Relaxed point defects in HfC2N4 (Pbcn)

Each is one defect in a periodic cell, named by the atoms that it adds and removes. Nearby atoms may have rearranged, and its site needn't be the most stable one. Unless it was free, the lattice is the bulk crystal's, which may come from another functional.

One interstitial Ag atom (AgC8Hf4N16), relaxed in r2SCAN with the lattice free:
29
Lattice="0.0646 0.0291 -5.8943 0.0766 -7.7286 -5.8506 -9.4947 0.0397 -5.7926" pbc="T T T"
Hf -9.282 -6.676 -16.066
N -8.18 -7.013 -14.187
C -7.049 -6.589 -13.965
N -5.915 -6.196 -13.774
N -5.693 -4.418 -11.359
N -8.211 -0.519 -11.297
C -6.799 -4.893 -11.039
C -7.093 -0.984 -11.028
N -7.863 -5.342 -10.74
Hf -4.589 -2.897 -10.231
N -1.262 -5.35 -9.681
C -2.316 -4.865 -9.404
N -3.42 -4.375 -9.098
Ag -4.578 -7.663 -8.729
N -5.746 -3.21 -8.408
C -6.853 -2.724 -8.106
N -7.911 -2.245 -7.833
Hf -4.581 -4.689 -7.276
Hf -9.384 -0.878 -7.239
N -1.306 -2.255 -6.774
N -3.164 -6.167 -6.738
C -2.079 -6.608 -6.482
C -2.37 -2.7 -6.469
N -0.961 -7.077 -6.215
N -3.477 -3.171 -6.145
N -6.072 -1.451 -4.875
N -3.263 -1.384 -3.729
C -2.127 -0.996 -3.542
N -0.992 -0.58 -3.325

B in place of one C atom (BC15Hf8N32, charge -1), loosely relaxed in r2SCAN:
56
Lattice="0 -8.2534 -5.9465 0 8.2534 -5.9465 9.2236 0 -5.9465" pbc="T T T"
N 8.053 -0.629 -15.256
N 7.78 -2.326 -12.89
N 6.027 1.775 -12.828
C 6.763 -2.871 -12.569
C 7.041 1.201 -12.553
N 5.71 -3.438 -12.224
N 8.092 0.61 -12.247
N 1.121 -0.629 -11.519
N 3.5 3.496 -11.541
C 2.178 -1.213 -11.208
C 2.432 2.917 -11.25
N 1.409 2.357 -10.994
N 3.194 -1.777 -10.933
Hf 4.623 -3.209 -10.413
Hf 0.023 0.911 -10.352
Hf 9.213 0.92 -10.41
Hf 4.596 5.038 -10.403
N 7.805 2.349 -9.868
N 5.969 6.508 -9.905
N 7.803 -5.899 -9.846
N 6.033 -1.768 -9.808
C 6.788 -5.329 -9.58
C 7.053 -1.199 -9.554
C 6.791 2.934 -9.599
C 6.994 7.057 -9.618
N 5.728 -4.74 -9.278
N 8.116 -0.613 -9.265
N 5.747 3.536 -9.303
N 1.042 0.562 -8.581
N 3.496 -3.517 -8.547
N 3.517 4.796 -8.544
B 2.202 1.166 -8.269
C 2.432 -2.94 -8.244
C 2.452 5.36 -8.235
N 3.194 -6.483 -7.997
N 1.409 -2.386 -7.969
N 3.314 1.778 -7.989
N 1.424 5.908 -7.953
Hf 0.005 -0.9 -7.477
Hf 4.581 3.148 -7.452
Hf 4.613 -5.052 -7.442
Hf 9.218 -0.916 -7.415
N 7.795 -2.36 -6.883
N 6.131 1.872 -6.847
C 6.777 -2.928 -6.616
C 7.112 1.244 -6.594
N 5.719 -3.516 -6.319
N 8.141 0.6 -6.301
N 1.073 -0.641 -5.583
N 3.495 3.51 -5.56
C 2.125 -1.239 -5.289
C 2.448 2.9 -5.277
N 3.136 -1.823 -5.024
N 1.435 2.317 -5.01
N 1.119 0.611 -2.613
C 2.176 1.2 -2.316

B in place of one C atom (BC15Hf8N32, atomic moments summing to 0.7 μB), loosely relaxed in r2SCAN:
56
Lattice="0 -8.2534 -5.9465 0 8.2534 -5.9465 9.2236 0 -5.9465" pbc="T T T"
Hf 9.22 0.918 -16.338
N 8.059 -0.614 -15.24
Hf 9.212 -0.928 -13.396
N 7.791 -2.353 -12.862
N 6.042 1.774 -12.841
C 7.058 1.208 -12.563
C 6.771 -2.888 -12.545
N 8.115 0.622 -12.258
N 5.712 -3.451 -12.212
N 1.1 -0.626 -11.526
N 3.503 3.481 -11.53
C 2.157 -1.206 -11.211
C 2.435 2.906 -11.237
N 1.41 2.349 -10.974
N 3.173 -1.767 -10.924
Hf 4.605 -3.187 -10.395
Hf 4.594 5.041 -10.415
N 7.804 2.351 -9.868
N 5.987 6.493 -9.884
N 7.793 -5.91 -9.847
N 6.026 -1.769 -9.814
C 6.777 -5.335 -9.579
C 7.046 -1.199 -9.562
C 6.801 2.944 -9.592
C 7.004 7.057 -9.601
N 5.721 -4.746 -9.28
N 8.109 -0.612 -9.274
N 5.76 3.554 -9.283
N 1.078 0.548 -8.589
N 3.502 4.747 -8.552
N 3.492 -3.517 -8.542
C 2.436 -2.922 -8.251
B 2.209 1.171 -8.289
C 2.447 5.335 -8.245
N 3.177 -6.481 -7.987
N 1.421 -2.342 -7.993
N 3.304 1.836 -8.003
N 1.434 5.905 -7.968
Hf 4.602 -5.065 -7.435
Hf 9.221 -0.934 -7.429
Hf 4.649 3.229 -7.421
N 7.791 -2.359 -6.891
N 6.094 1.837 -6.884
C 6.775 -2.929 -6.618
C 7.082 1.219 -6.615
N 5.718 -3.517 -6.316
N 8.111 0.59 -6.31
N 1.08 -0.644 -5.577
N 3.504 3.526 -5.574
C 2.133 -1.24 -5.282
C 2.461 2.912 -5.279
N 3.146 -1.819 -5.017
N 1.454 2.321 -5.011
Hf 0.007 0.927 -4.46
N 1.11 0.602 -2.608
C 2.164 1.195 -2.309

Al in place of one Hf atom (AlC16Hf7N32, charge -1), loosely relaxed in r2SCAN:
56
Lattice="0 -8.2534 -5.9465 0 8.2534 -5.9465 9.2236 0 -5.9465" pbc="T T T"
Al 9.22 0.958 -16.354
N 8.108 -0.568 -15.366
Hf 9.191 -0.86 -13.512
N 7.739 -2.288 -12.963
N 6.032 1.773 -12.793
C 6.743 -2.873 -12.642
C 7.054 1.202 -12.551
N 5.707 -3.477 -12.295
N 8.116 0.611 -12.268
N 3.454 3.445 -11.532
N 1.116 -0.566 -11.388
C 2.367 2.836 -11.256
C 2.17 -1.179 -11.119
N 1.347 2.267 -11.025
N 3.189 -1.783 -10.897
Hf 4.65 -3.234 -10.401
Hf 4.576 5.015 -10.42
N 7.776 2.293 -9.872
N 6.043 6.456 -9.913
N 7.88 -5.983 -9.789
N 6.096 -1.823 -9.836
C 7.058 7.067 -9.691
C 6.861 -5.411 -9.561
C 6.759 2.865 -9.602
C 7.102 -1.246 -9.54
N 5.774 -4.799 -9.288
N 5.702 3.457 -9.301
N 8.148 -0.645 -9.218
N 1.022 0.724 -8.672
N 3.508 -3.504 -8.556
N 3.518 4.771 -8.524
C 2.456 -2.886 -8.285
C 2.083 1.283 -8.347
C 2.485 5.378 -8.172
N 1.447 -2.285 -8.053
N 3.206 -6.483 -8.032
N 3.117 1.821 -8.038
N 1.491 5.964 -7.846
Hf 4.615 -5.054 -7.439
Hf 4.613 3.152 -7.429
N 7.782 -2.291 -6.815
N 6.106 1.819 -6.827
C 6.772 -2.891 -6.584
C 7.14 1.28 -6.521
N 5.718 -3.507 -6.316
N 8.202 0.719 -6.199
N 1.081 -0.643 -5.648
N 3.516 3.465 -5.568
C 2.125 -1.249 -5.33
C 2.463 2.869 -5.262
N 3.129 -1.833 -5.037
N 1.45 2.292 -4.987
Hf 0.003 0.863 -4.458
N 1.117 0.61 -2.593
C 2.182 1.2 -2.318
Hf 0.033 -0.863 -1.351

Al in place of one Hf atom (AlC16Hf7N32, charge +1), loosely relaxed in r2SCAN:
56
Lattice="0 -8.2534 -5.9465 0 8.2534 -5.9465 9.2236 0 -5.9465" pbc="T T T"
C 6.645 -0.714 -15.504
N 7.688 1.448 -15.48
N 7.617 0.03 -15.088
Hf 9.222 -0.817 -13.465
N 7.721 -2.242 -13.151
C 6.752 -2.846 -12.771
N 6.027 1.829 -12.695
C 7.051 1.249 -12.472
N 5.745 -3.47 -12.374
N 8.12 0.65 -12.231
N 3.445 3.534 -11.534
N 1.196 -0.541 -11.414
C 2.25 -1.168 -11.175
N 3.266 -1.788 -10.991
Al 0.262 0.988 -10.601
Hf 4.648 -3.243 -10.491
Hf 4.543 5.039 -10.396
N 6.222 -2.05 -9.809
N 7.807 2.319 -9.838
N 5.836 6.729 -9.837
C 6.808 2.93 -9.595
C 6.705 -6 -9.45
C 7.179 -1.379 -9.538
N 5.867 -5.131 -9.383
N 5.76 3.555 -9.31
N 8.176 -0.69 -9.234
N 1.02 0.677 -8.784
N 3.573 -3.498 -8.604
N 3.504 4.724 -8.526
C 2.094 1.237 -8.439
C 2.521 -2.851 -8.333
C 2.473 5.33 -8.162
N 1.522 -2.227 -8.102
N 3.119 1.778 -8.121
N 3.202 -6.457 -7.962
N 1.485 5.917 -7.826
Hf 4.643 3.112 -7.465
Hf 4.588 -5.033 -7.362
N 6.19 1.814 -6.854
N 7.777 -2.245 -6.756
C 6.766 -2.843 -6.53
C 7.227 1.295 -6.533
N 5.706 -3.455 -6.271
N 8.295 0.74 -6.193
N 1.047 -0.647 -5.68
N 3.585 3.401 -5.593
C 2.339 -5.273 -5.33
C 2.093 -1.248 -5.34
C 2.523 2.815 -5.273
N 1.29 -5.784 -5.107
N 3.089 -1.814 -5.007
N 1.509 2.255 -4.979
Hf 0.012 0.89 -4.434
N 1.149 0.599 -2.586
C 2.193 1.207 -2.287
Hf 0.042 -0.906 -1.392

Al in place of one Hf atom (AlC16Hf7N32, atomic moments summing to 0.7 μB), relaxed in r2SCAN:
56
Lattice="0 -8.2534 -5.9465 0 8.2534 -5.9465 9.2236 0 -5.9465" pbc="T T T"
N 8.117 -0.549 -15.388
Hf 9.207 -0.865 -13.508
N 7.741 -2.278 -12.979
N 6.029 1.771 -12.793
C 6.746 -2.862 -12.651
C 7.053 1.2 -12.556
N 5.712 -3.467 -12.299
N 8.117 0.61 -12.278
N 3.44 3.461 -11.534
N 1.12 -0.553 -11.385
C 2.363 2.841 -11.259
C 2.173 -1.169 -11.119
N 1.353 2.253 -11.025
N 3.188 -1.781 -10.901
Hf 4.649 -3.228 -10.412
Al 0.014 0.942 -10.411
Hf 4.582 5.022 -10.415
N 7.773 2.286 -9.881
N 6.052 6.469 -9.922
N 7.89 -6.004 -9.782
N 6.106 -1.845 -9.818
C 7.065 7.084 -9.706
C 6.874 -5.419 -9.561
C 6.764 2.871 -9.61
C 7.107 -1.252 -9.534
N 5.797 -4.799 -9.295
N 5.714 3.475 -9.307
N 8.148 -0.638 -9.222
N 1.034 0.714 -8.67
N 3.516 -3.515 -8.562
N 3.521 4.781 -8.526
C 2.466 -2.892 -8.29
C 2.092 1.284 -8.347
C 2.488 5.389 -8.173
N 1.459 -2.285 -8.059
N 3.202 -6.481 -8.03
N 3.122 1.832 -8.044
N 1.495 5.975 -7.845
Hf 4.618 -5.06 -7.433
Hf 4.618 3.163 -7.437
N 7.777 -2.278 -6.814
N 6.12 1.839 -6.827
C 6.771 -2.886 -6.584
C 7.151 1.291 -6.525
N 5.722 -3.51 -6.314
N 8.208 0.722 -6.202
N 1.091 -0.637 -5.653
N 3.522 3.474 -5.567
C 2.133 -1.247 -5.336
C 2.469 2.873 -5.265
N 3.135 -1.834 -5.044
N 1.458 2.292 -4.993
Hf 0.003 0.873 -4.469
N 1.117 0.607 -2.602
C 2.181 1.199 -2.323
Hf 0.031 -0.865 -1.359

Y in place of one Hf atom (C16Hf7N32Y, charge -1), loosely relaxed in r2SCAN:
56
Lattice="0 -8.2534 -5.9465 0 8.2534 -5.9465 9.2236 0 -5.9465" pbc="T T T"
Y 9.218 0.917 -16.351
C 7.018 -1.229 -15.435
N 8.064 -0.69 -15.06
N 6.049 1.765 -12.855
N 7.834 -2.401 -12.681
C 7.058 1.199 -12.555
C 6.796 -2.954 -12.467
N 5.713 -3.518 -12.219
N 8.109 0.616 -12.226
N 1.141 -0.705 -11.684
N 3.578 3.566 -11.557
C 2.195 -1.236 -11.319
C 2.5 3.011 -11.23
N 3.221 -1.746 -10.964
N 1.485 2.483 -10.933
Hf 4.59 -3.182 -10.39
Hf 4.633 5.067 -10.426
N 7.769 -5.711 -9.913
N 6.011 -1.746 -9.864
N 6.001 6.507 -9.854
N 7.819 2.382 -9.834
C 6.742 -5.213 -9.6
C 7.04 -1.188 -9.62
C 6.805 2.959 -9.564
N 5.655 -4.684 -9.263
N 8.108 -0.612 -9.344
N 5.755 3.554 -9.27
N 3.463 -3.52 -8.554
N 3.511 4.731 -8.6
N 1.188 0.508 -8.406
C 2.431 5.299 -8.349
C 2.4 -2.965 -8.224
C 2.215 1.148 -8.164
N 1.396 5.856 -8.132
N 3.183 -6.486 -7.969
N 3.216 1.78 -7.951
N 1.374 -2.433 -7.917
Hf 9.217 -0.967 -7.505
Hf 4.615 -5.049 -7.437
Hf 0.006 -0.964 -7.357
Hf 4.607 3.203 -7.437
N 7.854 -2.445 -6.958
N 6.004 1.779 -6.919
C 7.001 1.143 -6.702
C 6.826 -2.972 -6.649
N 8.024 0.497 -6.457
N 5.76 -3.522 -6.318
N 3.469 3.551 -5.597
N 1.117 -0.615 -5.521
C 2.42 2.956 -5.301
C 2.185 -1.192 -5.248
N 3.214 -1.751 -5.006
N 1.406 2.378 -5.03
Hf 0.004 0.951 -4.458
N 1.116 0.617 -2.631
C 2.17 1.2 -2.312

Y in place of one Hf atom (C16Hf7N32Y, charge +1), loosely relaxed in r2SCAN:
56
Lattice="0 -8.2534 -5.9465 0 8.2534 -5.9465 9.2236 0 -5.9465" pbc="T T T"
C 6.685 -0.681 -15.483
N 7.521 1.506 -15.334
N 7.626 0.088 -15.044
N 7.725 -2.257 -13.107
C 6.767 -2.871 -12.72
N 5.99 1.801 -12.65
C 7.016 1.227 -12.414
N 5.773 -3.508 -12.321
N 8.088 0.637 -12.173
N 1.293 -0.66 -11.649
C 2.337 -1.255 -11.338
N 3.355 -1.821 -11.043
Y 0.252 1.11 -10.605
Hf 4.655 -3.287 -10.456
Hf 4.63 5.089 -10.407
N 5.907 6.754 -9.857
N 6.205 -2.075 -9.8
N 7.871 2.382 -9.794
C 7.162 -1.392 -9.572
C 6.877 3.009 -9.571
C 6.518 -5.991 -9.352
N 5.71 -5.096 -9.337
N 8.161 -0.698 -9.3
N 5.835 3.646 -9.306
N 3.532 -3.53 -8.587
N 3.545 4.714 -8.599
N 1.141 0.589 -8.513
C 2.481 -2.896 -8.296
C 2.211 1.18 -8.263
C 2.461 5.257 -8.303
N 3.234 1.778 -8.076
N 1.48 -2.29 -8.031
N 1.424 5.787 -8.038
N 3.162 -6.487 -7.853
Hf 4.676 3.168 -7.48
Hf 0.027 -0.854 -7.385
Hf 4.554 -5.045 -7.33
N 6.082 1.749 -6.978
N 7.876 -2.444 -6.838
C 7.084 1.136 -6.721
C 6.835 -2.968 -6.576
N 8.116 0.519 -6.421
N 5.744 -3.502 -6.29
N 3.452 -4.565 -5.596
N 1.073 -0.663 -5.589
N 3.582 3.413 -5.616
C 2.261 -4.875 -5.342
C 2.161 -1.201 -5.275
C 2.528 2.821 -5.298
N 1.129 -5.156 -5.098
N 3.197 -1.704 -4.968
N 1.518 2.256 -4.999
Hf 0.012 0.92 -4.412
N 1.157 0.559 -2.602
C 2.179 1.171 -2.249
Hf 0.036 -1.025 -1.511

La in place of one Hf atom (C16Hf7LaN32, charge -1), loosely relaxed in r2SCAN:
56
Lattice="0 -8.2534 -5.9465 0 8.2534 -5.9465 9.2236 0 -5.9465" pbc="T T T"
C 7.143 -1.23 -15.502
N 8.228 -0.773 -15.138
N 5.98 1.73 -12.758
N 7.807 -2.357 -12.656
C 7.022 1.185 -12.539
C 6.791 -2.935 -12.42
N 8.108 0.628 -12.283
N 5.727 -3.528 -12.156
N 1.244 -0.738 -11.867
N 3.507 3.668 -11.505
C 2.242 -1.292 -11.399
N 3.214 -1.804 -10.92
La 0.236 1.085 -10.487
Hf 9.216 0.947 -10.446
Hf 4.691 5.148 -10.405
Hf 4.58 -3.248 -10.331
N 7.83 2.387 -9.857
N 6.081 6.577 -9.904
N 7.501 -6.112 -9.82
N 5.988 -1.799 -9.804
C 7.019 -1.221 -9.625
C 6.84 2.997 -9.57
C 6.561 -5.455 -9.535
N 8.091 -0.63 -9.405
N 5.811 3.62 -9.257
N 5.556 -4.782 -9.206
N 3.563 4.767 -8.585
N 3.437 -3.559 -8.499
C 2.441 5.278 -8.394
N 1.329 0.434 -8.329
C 2.366 -3.024 -8.162
N 1.368 5.78 -8.239
C 2.338 1.11 -8.116
N 3.319 1.79 -7.965
N 3.101 -6.51 -7.827
N 1.331 -2.522 -7.844
Hf 9.203 -1.032 -7.594
Hf 0.022 -0.987 -7.365
Hf 4.682 3.239 -7.428
Hf 4.561 -5.078 -7.34
N 7.858 -2.495 -6.987
N 6.079 1.818 -6.95
C 7.058 1.142 -6.763
C 6.838 -3.019 -6.65
N 8.065 0.464 -6.552
N 5.777 -3.559 -6.292
N 3.485 3.53 -5.615
N 1.122 -0.627 -5.518
C 2.302 -4.794 -5.265
C 2.43 2.937 -5.338
C 2.208 -1.161 -5.236
N 1.41 2.361 -5.085
N 1.159 -4.977 -4.978
N 3.259 -1.675 -4.981
N 1.106 0.591 -2.686
C 2.126 1.177 -2.28

La in place of one Hf atom (C16Hf7LaN32, charge +1), loosely relaxed in r2SCAN:
56
Lattice="0 -8.2534 -5.9465 0 8.2534 -5.9465 9.2236 0 -5.9465" pbc="T T T"
C 6.715 -0.689 -15.477
N 7.514 1.493 -15.276
N 7.638 0.082 -15.01
N 7.724 -2.28 -13.108
N 7.903 5.738 -12.785
C 6.774 -2.897 -12.709
N 5.956 1.77 -12.612
C 6.858 5.228 -12.514
C 6.986 1.199 -12.384
N 5.786 -3.538 -12.302
N 8.064 0.612 -12.153
N 1.328 -0.695 -11.714
C 2.359 -1.294 -11.378
N 3.368 -1.861 -11.052
La 0.379 1.324 -10.671
Hf 4.655 -3.323 -10.438
Hf 4.649 5.111 -10.405
N 5.943 6.754 -9.885
N 6.202 -2.107 -9.786
N 7.883 2.383 -9.791
C 7.159 -1.419 -9.568
C 6.89 3.012 -9.572
C 6.504 -6.018 -9.306
N 5.689 -5.128 -9.304
N 8.157 -0.721 -9.305
N 5.848 3.651 -9.308
N 3.517 -3.552 -8.581
N 3.566 4.709 -8.599
N 1.151 0.593 -8.445
C 2.471 -2.907 -8.296
C 2.466 5.231 -8.324
C 2.152 -7.095 -8.159
C 2.23 1.173 -8.222
N 3.259 1.778 -8.097
N 1.413 5.738 -8.085
N 1.475 -2.292 -8.037
N 3.12 -6.497 -7.777
Hf 4.7 3.162 -7.48
Hf 0.018 -0.866 -7.376
Hf 4.539 -5.055 -7.309
N 6.093 1.731 -6.986
C 7.08 1.092 -6.733
N 8.098 0.454 -6.434
N 5.761 -3.541 -6.276
N 3.419 -4.481 -5.615
N 1.068 -0.679 -5.579
N 3.591 3.381 -5.617
C 2.174 -4.578 -5.451
N 0.994 -4.686 -5.289
C 2.167 -1.193 -5.259
C 2.536 2.79 -5.299
N 1.524 2.228 -5
N 3.213 -1.671 -4.944
Hf 0.011 0.907 -4.408
N 1.14 0.545 -2.589
Hf 0.033 -1.079 -1.521

Rh in place of one Hf atom (C16Hf7N32Rh, charge -1), loosely relaxed in r2SCAN:
56
Lattice="0 -8.2534 -5.9465 0 8.2534 -5.9465 9.2236 0 -5.9465" pbc="T T T"
N 8.093 -0.612 -15.36
Hf 9.194 -0.863 -13.515
N 7.74 -2.285 -12.949
N 6.012 1.75 -12.777
C 6.743 -2.861 -12.621
C 7.042 1.192 -12.544
N 5.703 -3.459 -12.271
N 8.114 0.613 -12.27
N 3.457 3.462 -11.544
N 1.128 -0.614 -11.403
C 2.367 2.829 -11.291
C 2.198 -1.182 -11.085
N 1.347 2.256 -11.103
N 3.224 -1.762 -10.858
Hf 4.562 4.989 -10.451
Hf 4.669 -3.261 -10.36
Rh 0.002 0.86 -10.405
Hf 9.221 0.87 -10.403
N 5.999 6.491 -9.959
N 7.778 2.299 -9.872
N 6.096 -1.832 -9.812
N 7.879 -5.996 -9.716
C 7.024 7.071 -9.732
C 6.771 2.888 -9.601
C 6.859 -5.425 -9.526
C 7.103 -1.249 -9.534
N 5.768 -4.794 -9.272
N 5.725 3.498 -9.296
N 8.151 -0.644 -9.227
N 1.071 0.698 -8.604
N 3.493 -3.519 -8.54
N 3.522 4.795 -8.547
C 2.44 -2.904 -8.272
C 2.123 1.302 -8.34
C 2.482 5.393 -8.197
N 3.217 -6.499 -8.039
N 1.43 -2.302 -8.044
N 3.149 1.858 -8.047
N 1.485 5.968 -7.87
Hf 4.613 -5.07 -7.437
Hf 4.612 3.211 -7.438
N 7.791 -2.305 -6.823
N 6.078 1.859 -6.82
C 6.781 -2.907 -6.594
C 7.104 1.301 -6.527
N 5.727 -3.522 -6.327
N 8.155 0.697 -6.262
N 1.075 -0.644 -5.643
N 3.499 3.497 -5.573
C 2.122 -1.249 -5.335
C 2.453 2.887 -5.268
N 3.129 -1.832 -5.057
N 1.446 2.298 -4.996
N 1.116 0.616 -2.598
C 2.188 1.195 -2.324
Hf 0.029 -0.865 -1.361

Rh in place of one Hf atom (C16Hf7N32Rh, charge +1, atomic moments summing to 1.6 μB), loosely relaxed in r2SCAN:
56
Lattice="0 -8.2534 -5.9465 0 8.2534 -5.9465 9.2236 0 -5.9465" pbc="T T T"
Rh 9.223 0.892 -16.348
N 8.141 -0.592 -15.356
Hf 9.203 -0.903 -13.466
N 7.729 -2.285 -12.966
N 6.042 1.778 -12.807
C 6.733 -2.855 -12.632
C 7.067 1.209 -12.569
N 5.695 -3.451 -12.278
N 8.134 0.622 -12.295
N 3.44 3.43 -11.508
N 1.082 -0.59 -11.401
C 2.374 2.803 -11.257
C 2.154 -1.158 -11.075
N 1.343 2.226 -11.072
N 3.176 -1.745 -10.861
Hf 4.623 -3.213 -10.388
Hf 9.222 0.885 -10.408
Hf 4.604 5.036 -10.424
N 6.047 6.51 -9.952
N 7.751 2.281 -9.894
N 7.884 -6.027 -9.751
N 6.105 -1.871 -9.815
C 7.07 7.095 -9.739
C 6.851 -5.452 -9.563
C 6.75 2.871 -9.617
C 7.106 -1.275 -9.54
N 5.786 -4.826 -9.31
N 5.701 3.481 -9.303
N 8.148 -0.659 -9.236
N 1.045 0.708 -8.64
N 3.519 -3.52 -8.546
N 3.527 4.801 -8.533
C 2.105 1.312 -8.364
C 2.468 -2.899 -8.273
C 2.49 5.399 -8.179
N 3.118 1.87 -8.055
N 3.181 -6.479 -8.012
N 1.465 -2.287 -8.04
N 1.494 5.971 -7.846
Hf 4.611 -5.083 -7.431
Hf 4.62 3.249 -7.435
N 7.762 -2.288 -6.827
N 6.107 1.87 -6.818
C 6.759 -2.899 -6.595
C 7.121 1.31 -6.511
N 5.708 -3.52 -6.322
N 8.18 0.705 -6.236
N 1.077 -0.659 -5.632
N 3.526 3.482 -5.567
C 2.118 -1.276 -5.328
C 2.478 2.872 -5.254
N 3.119 -1.872 -5.053
N 1.478 2.28 -4.977
N 1.091 0.617 -2.578
C 2.157 1.205 -2.304
Hf 0.015 -0.903 -1.401

Rh in place of one Hf atom (C16Hf7N32Rh, charge +3, atomic moments summing to 3 μB), loosely relaxed in r2SCAN:
56
Lattice="0 -8.2534 -5.9465 0 8.2534 -5.9465 9.2236 0 -5.9465" pbc="T T T"
N 8.155 -0.555 -15.383
N 7.728 -2.27 -12.984
N 6.067 1.8 -12.828
C 6.734 -2.846 -12.654
C 7.092 1.228 -12.593
N 5.698 -3.448 -12.304
N 8.16 0.64 -12.33
N 3.416 3.433 -11.511
N 1.084 -0.556 -11.412
C 2.354 2.811 -11.253
C 2.153 -1.132 -11.08
N 1.325 2.23 -11.055
N 3.162 -1.735 -10.866
Hf 4.635 -3.202 -10.417
Rh 0.004 0.866 -10.425
Hf 4.599 5.044 -10.428
N 6.076 6.517 -9.973
N 7.739 2.264 -9.914
N 7.904 -6.021 -9.783
N 6.116 -1.888 -9.82
C 7.082 7.125 -9.761
C 6.877 -5.438 -9.585
C 7.116 -1.282 -9.556
C 6.741 2.859 -9.638
N 5.815 -4.816 -9.327
N 8.152 -0.657 -9.261
N 5.694 3.473 -9.324
N 1.056 0.676 -8.669
N 3.533 -3.527 -8.568
N 3.533 4.8 -8.538
C 2.099 1.313 -8.38
C 2.485 -2.906 -8.29
C 2.497 5.403 -8.187
N 1.484 -2.291 -8.054
N 3.099 1.884 -8.067
N 3.166 -6.46 -8.012
N 1.504 5.978 -7.857
Hf 0.007 -0.926 -7.501
Hf 4.619 -5.087 -7.442
Hf 4.617 3.255 -7.445
N 7.758 -2.29 -6.838
N 6.135 1.88 -6.826
C 6.756 -2.903 -6.601
C 7.137 1.31 -6.514
N 5.707 -3.522 -6.322
N 8.179 0.674 -6.224
N 1.081 -0.657 -5.627
N 3.545 3.473 -5.566
C 2.118 -1.281 -5.332
C 2.498 2.861 -5.252
N 3.118 -1.885 -5.068
N 1.498 2.268 -4.976
Hf 0.005 0.9 -4.474
N 1.075 0.629 -2.564
C 2.142 1.22 -2.3
Hf 0.005 -0.932 -1.439

Rh in place of one Hf atom (C16Hf7N32Rh, charge -3), loosely relaxed in r2SCAN:
56
Lattice="0 -8.2534 -5.9465 0 8.2534 -5.9465 9.2236 0 -5.9465" pbc="T T T"
N 8.12 -0.683 -15.379
N 7.768 -2.254 -12.876
N 6.004 1.657 -12.77
N 7.976 5.76 -12.67
C 7.066 1.15 -12.552
C 6.739 -2.747 -12.529
C 6.921 5.218 -12.508
N 8.161 0.62 -12.296
N 5.661 -3.273 -12.176
N 3.505 3.417 -11.534
N 1.207 -0.678 -11.362
C 2.412 2.772 -11.288
N 1.409 2.168 -11.105
C 2.291 -1.179 -11.019
N 3.344 -1.687 -10.739
Rh 0.031 0.768 -10.479
Hf 4.587 5.02 -10.522
Hf 4.694 -3.249 -10.269
N 5.986 6.548 -10.054
N 7.821 -6.107 -9.86
N 7.727 2.214 -9.859
C 7.036 7.059 -9.773
C 6.831 -5.513 -9.593
N 6.131 -1.905 -9.612
C 6.774 2.896 -9.586
C 7.188 -1.35 -9.464
N 5.751 -4.876 -9.279
N 8.272 -0.787 -9.279
N 5.793 3.605 -9.292
N 3.599 5.065 -8.625
N 3.477 -3.579 -8.478
C 2.389 -3.007 -8.255
C 2.521 5.6 -8.265
C 2.148 -7.038 -8.205
N 1.342 -2.456 -8.077
N 1.449 0.503 -8.113
C 2.317 1.344 -8.101
N 3.176 2.198 -8.125
N 3.224 -6.549 -8.019
N 1.498 6.098 -7.911
Hf 0.017 -0.846 -7.645
Hf 4.646 -5.122 -7.42
Hf 4.577 3.463 -7.434
Hf 9.203 -0.778 -7.126
N 7.554 0.363 -6.815
C 6.677 1.187 -6.813
N 5.805 2.036 -6.782
N 5.822 -3.6 -6.355
N 1.017 -0.758 -5.561
N 3.413 3.634 -5.536
C 2.109 -1.311 -5.384
N 3.173 -1.855 -5.249
C 2.435 2.924 -5.241
N 1.483 2.236 -4.971
Hf 0.004 0.804 -4.431
N 1.037 0.701 -2.489

Rh in place of one Hf atom (C16Hf7N32Rh, charge -2, atomic moments summing to 0.9 μB), loosely relaxed in r2SCAN:
56
Lattice="0 -8.2534 -5.9465 0 8.2534 -5.9465 9.2236 0 -5.9465" pbc="T T T"
N 8.086 -0.624 -15.334
Hf 9.2 -0.872 -13.52
N 7.747 -2.301 -12.897
N 6.006 1.708 -12.762
C 6.733 -2.837 -12.562
C 7.044 1.165 -12.53
N 8.121 0.6 -12.256
N 5.675 -3.4 -12.213
N 3.492 3.457 -11.545
N 1.152 -0.625 -11.414
C 2.391 2.84 -11.286
C 2.216 -1.183 -11.085
N 1.372 2.272 -11.091
N 3.247 -1.742 -10.816
Hf 4.585 5 -10.476
Rh 0.004 0.888 -10.406
Hf 4.653 -3.252 -10.325
N 5.994 6.508 -9.985
N 7.778 2.262 -9.854
N 7.859 -5.98 -9.721
N 6.088 -1.839 -9.743
C 7.023 7.069 -9.717
C 6.789 2.889 -9.591
C 6.84 -5.413 -9.52
C 7.123 -1.281 -9.517
N 5.741 -4.797 -9.257
N 8.194 -0.705 -9.258
N 5.767 3.539 -9.299
N 3.558 4.861 -8.587
N 3.469 -3.557 -8.515
N 1.217 0.597 -8.379
C 2.401 -2.964 -8.257
C 2.22 1.267 -8.191
C 2.498 5.422 -8.239
N 3.23 -6.546 -8.04
N 1.375 -2.389 -8.04
N 3.216 1.934 -8.025
N 1.483 5.957 -7.906
Hf 4.619 -5.097 -7.427
Hf 4.614 3.275 -7.428
N 7.866 -2.389 -6.812
N 6.002 1.918 -6.828
C 7.002 1.256 -6.666
C 6.84 -2.965 -6.597
N 8.009 0.592 -6.483
N 5.771 -3.558 -6.341
N 1.047 -0.701 -5.6
N 3.462 3.542 -5.555
C 2.118 -1.278 -5.34
C 2.441 2.893 -5.262
N 3.152 -1.838 -5.113
N 1.451 2.267 -4.997
Hf 0.006 0.843 -4.45
N 1.113 0.601 -2.592
C 2.19 1.165 -2.322
Hf 0.032 -0.868 -1.334
